Relaxed structures from a DFT study of the C54 TiSi2(001) / 3.4 Cl atoms per nm² / C54 TiSi2(001) junction

They can include metastable forms and reference structures, such as a clean host or a free molecule. Learned potentials proposed many of the starting structures, and made any amorphous part.

One of the parted halves (ClSi31Ti15), relaxed in r2SCAN with the first 18 atoms held:
47
Lattice="8.2279 0 0 -4.1139 7.1682 0 0 0 35" pbc="T T F"
Ti 2.057 1.195 6.5
Si 4.834 1.195 6.5
Si 7.508 1.195 6.5
Ti -2.057 3.584 6.5
Si 0.72 3.584 6.5
Si 3.394 3.584 6.5
Si -3.394 5.973 6.5
Si -0.72 5.973 6.5
Ti 2.057 5.973 6.5
Ti 0 0 8.63
Si 2.777 0 8.63
Si 5.451 0 8.63
Si -1.337 2.389 8.63
Si 1.337 2.389 8.63
Ti 4.114 2.389 8.63
Ti 0 4.779 8.63
Si 2.777 4.779 8.63
Si 5.451 4.779 8.63
Si 0.735 1.18 10.771
Si 3.394 1.189 10.776
Ti 6.174 1.198 10.772
Si -0.735 3.599 10.771
Ti 2.054 3.581 10.772
Si 4.834 3.59 10.776
Ti -2.057 5.974 10.778
Si 0.734 5.979 10.78
Si 3.38 5.969 10.779
Ti 4.121 0.007 12.946
Si 6.88 0.01 12.907
Ti 0 2.389 12.873
Si 2.736 2.366 12.898
Si 5.491 2.413 12.898
Si -1.348 4.79 12.931
Si 1.349 4.769 12.907
Ti 4.106 4.772 12.946
Si -2.765 7.156 12.932
Si 7.481 1.163 14.995
Si 4.915 1.349 15.001
Si 3.315 3.427 15.001
Si 0.749 3.616 14.995
Si -0.626 5.865 15.034
Si -3.485 6.081 15.033
Ti 2.078 1.12 15.098
Ti -2.076 3.658 15.097
Ti 2.058 5.973 15.181
Si -2.055 5.974 16.827
Cl 2.058 5.971 17.432

One of the parted halves (ClSi33Ti17), relaxed in r2SCAN with the first 18 atoms held:
51
Lattice="8.2279 0 0 -4.1139 7.1682 0 0 0 35" pbc="T T F"
Si 0.791 1.176 25.888
Si 3.465 1.176 25.888
Ti 6.241 1.176 25.888
Si -0.649 3.566 25.888
Ti 2.128 3.566 25.888
Si 4.904 3.566 25.888
Ti -1.986 5.955 25.888
Si 0.791 5.955 25.888
Si 3.465 5.955 25.888
Ti 0.071 2.371 28.019
Si 2.848 2.371 28.019
Si 5.522 2.371 28.019
Si -1.266 4.76 28.019
Si 1.408 4.76 28.019
Ti 4.185 4.76 28.019
Si -2.706 7.15 28.019
Ti 0.071 7.15 28.019
Si 2.848 7.15 28.019
Cl 0.811 7.03 16.695
Si -2.174 3.799 17.338
Ti 4.322 2.052 17.439
Ti 0.119 4.848 17.402
Si 2.27 3.602 17.635
Si 1.865 1.211 17.783
Si -2.325 6.042 18.043
Ti -0.054 7.094 19.287
Ti 0.194 2.467 19.395
Ti 4.28 4.569 19.392
Si 5.719 2.222 19.492
Si 1.493 4.88 19.498
Si 2.998 2.303 19.624
Si -1.202 4.669 19.567
Si 4.066 7.106 19.633
Ti 2.065 1.136 21.604
Si 4.908 1.116 21.567
Si -0.682 1.201 21.61
Ti -1.987 3.533 21.616
Si 0.829 3.611 21.592
Si 3.497 3.598 21.647
Si -3.262 5.916 21.612
Si -0.687 5.996 21.58
Ti 2.187 5.993 21.587
Si 1.388 2.377 23.733
Ti 4.195 2.355 23.738
Ti 0.074 4.768 23.733
Si 1.398 7.148 23.729
Si -1.246 7.157 23.744
Si -1.24 2.373 23.755
Si -2.716 4.743 23.757
Si 2.851 4.771 23.751
Ti -4.03 7.141 23.752

One of the parted halves (Cl2Si33Ti17, net moment 0.9 μB), relaxed in r2SCAN with the first 18 atoms held:
52
Lattice="8.2279 0 0 -4.1139 7.1682 0 0 0 35" pbc="T T F"
Si 0.791 1.176 25.888
Si 3.465 1.176 25.888
Ti 6.241 1.176 25.888
Si -0.649 3.566 25.888
Ti 2.128 3.566 25.888
Si 4.904 3.566 25.888
Ti -1.986 5.955 25.888
Si 0.791 5.955 25.888
Si 3.465 5.955 25.888
Ti 0.071 2.371 28.019
Si 2.848 2.371 28.019
Si 5.522 2.371 28.019
Si -1.266 4.76 28.019
Si 1.408 4.76 28.019
Ti 4.185 4.76 28.019
Si -2.706 7.15 28.019
Ti 0.071 7.15 28.019
Si 2.848 7.15 28.019
Cl 2.615 4.178 16.291
Cl 4.934 0.073 16.8
Ti 4.052 2.36 17.261
Si -1.866 3.437 17.39
Ti 0.347 4.793 17.38
Si 1.79 1.255 17.583
Si -2.128 5.906 17.666
Ti 0.014 7.157 19.312
Si 5.582 2.234 19.401
Ti 0.069 2.378 19.403
Ti 4.283 4.741 19.399
Si 6.936 0.017 19.541
Si 2.849 2.469 19.475
Si -1.133 4.711 19.528
Si 1.536 4.767 19.521
Si 1.217 0.012 19.554
Si -0.655 1.17 21.602
Ti 2.142 1.198 21.608
Si 4.901 1.156 21.587
Ti -1.992 3.548 21.571
Si 0.811 3.581 21.59
Si 3.488 3.582 21.607
Si -3.32 5.923 21.635
Si -0.639 5.998 21.59
Ti 2.138 5.959 21.67
Si -1.248 2.377 23.738
Si 1.392 2.369 23.744
Ti 4.187 2.364 23.744
Si -2.702 4.741 23.742
Ti 0.078 4.764 23.736
Ti -4.042 7.147 23.747
Si -1.26 7.152 23.742
Si 2.869 4.745 23.759
Si 1.391 7.165 23.752
